Relaxed point defects in Ga2Al7As9 (P3m1)

Each is one defect in a periodic cell, named by the atoms that it adds and removes. Nearby atoms may have rearranged, and its site needn't be the most stable one. Unless it was free, the lattice is the bulk crystal's, which may come from another functional.

S in place of one As atom (Al49As62Ga14S, charge +1), relaxed in HSE06:
126
Lattice="-10.0103 3.4677 0 -8.0082 -6.9353 0 -2.0021 -3.4677 29.3962" pbc="T T T"
Ga -10.004 -3.466 -0.002
Ga -12.02 0 0
Ga -8.011 0.01 -0.002
As -4.007 -0.002 2.448
As -8.011 -6.94 2.453
As -14.015 -3.472 2.453
As -10.005 -3.473 2.457
As -6.011 -3.471 2.452
As -12.018 -0.009 2.459
As -8.009 0.002 2.457
Ga -16.018 -4.605 3.261
Ga -12.01 -4.616 3.253
Ga -8.001 -4.623 3.263
Ga -14.027 -1.153 3.259
Ga -2.007 -1.151 3.251
Ga -10.01 -1.148 3.254
Ga -6.008 -1.147 3.253
As -16.016 -4.622 5.743
As -12.01 -4.627 5.714
As -8.004 -4.63 5.745
As -14.02 -1.16 5.741
As -10.014 -1.16 5.716
As -6.011 -1.157 5.715
As -2.004 -1.163 5.713
Al -14.007 -5.778 6.513
Al -10.016 -5.785 6.512
Al -16.016 -2.309 6.524
Al -12.01 -2.313 6.514
Al -8.012 -2.302 6.514
Al -4.01 -2.3 6.511
Al -10.017 1.155 6.512
As -14.021 -5.768 8.967
As -9.993 -5.786 8.966
S -16.019 -2.316 8.982
As -12.038 -2.292 8.968
As -8.024 -2.348 8.967
As -4.013 -2.33 8.965
As -9.979 1.157 8.966
Al -12.012 -6.935 9.806
Al -8.015 -6.946 9.805
Al -14.011 -3.465 9.804
Al -10.041 -3.47 9.81
Al -6.014 -3.457 9.802
Al -12.005 0.026 9.812
Al -7.992 -0.019 9.81
As -12.013 -6.94 12.241
As -7.985 -6.929 12.234
As -14.039 -3.457 12.232
As -10.021 -3.47 12.246
As -6.009 -3.5 12.232
As -12.006 0.002 12.247
As -8.006 -0.014 12.246
Al -10.006 -8.082 13.059
Al -16.016 -4.635 13.078
Al -12.024 -4.62 13.059
Al -8.022 -4.617 13.077
Al -10.011 -1.155 13.078
Al -6.003 -1.164 13.059
Al -14.006 -1.146 13.077
As -10.002 -8.088 15.501
As -16.016 -4.628 15.514
As -12.023 -4.624 15.502
As -8.008 -4.627 15.513
As -14.014 -1.16 15.513
As -10.009 -1.16 15.516
As -6.002 -1.171 15.502
Al -18.02 -5.776 16.338
Al -14.016 -5.785 16.33
Al -10.017 -5.772 16.328
Al -6.007 -5.777 16.337
Al -12.013 -2.31 16.336
Al -8.007 -2.309 16.336
Al -3.996 -2.307 16.329
As -18.019 -5.783 18.781
As -14.013 -5.787 18.774
As -10.013 -5.782 18.773
As -6.006 -5.784 18.779
As -12.012 -2.317 18.779
As -8.005 -2.315 18.779
As -4.002 -2.314 18.774
Al -16.016 -6.933 19.597
Al -12.012 -6.933 19.597
Al -8.011 -6.931 19.596
Al -14.014 -3.468 19.596
Al -10.009 -3.465 19.597
Al -6.004 -3.465 19.597
Al -12.014 0.002 19.597
As -16.016 -6.941 22.046
As -12.012 -6.94 22.046
As -8.008 -6.94 22.045
As -14.013 -3.473 22.045
As -10.009 -3.473 22.045
As -6.005 -3.472 22.046
As -12.012 -0.005 22.046
Al -14.014 -8.09 22.861
Al -10.01 -8.09 22.861
Al -16.016 -4.622 22.86
Al -12.012 -4.623 22.861
Al -8.008 -4.622 22.86
Al -4.004 -4.623 22.861
Al -10.011 -1.155 22.861
As -14.013 -8.098 25.315
As -10.008 -8.096 25.316
As -16.014 -4.632 25.314
As -12.012 -4.63 25.315
As -8.007 -4.631 25.315
As -4.003 -4.63 25.315
As -10.011 -1.163 25.315
Al -18.018 -5.781 26.122
Al -14.013 -5.781 26.125
Al -10.01 -5.778 26.125
Al -6.006 -5.782 26.121
Al -12.014 -2.313 26.125
Al -8.009 -2.312 26.122
Al -4.002 -2.312 26.121
As -12.011 -9.254 28.577
As -18.02 -5.787 28.578
As -14.012 -5.79 28.583
As -10.007 -5.783 28.583
As -6.007 -5.784 28.577
As -12.019 -2.319 28.583
As -8.01 -2.318 28.578
Ga -10.011 -10.399 29.39
Ga -16.018 -6.93 29.39
Ga -8.007 -6.933 29.39
Ga -6.007 -3.462 29.389
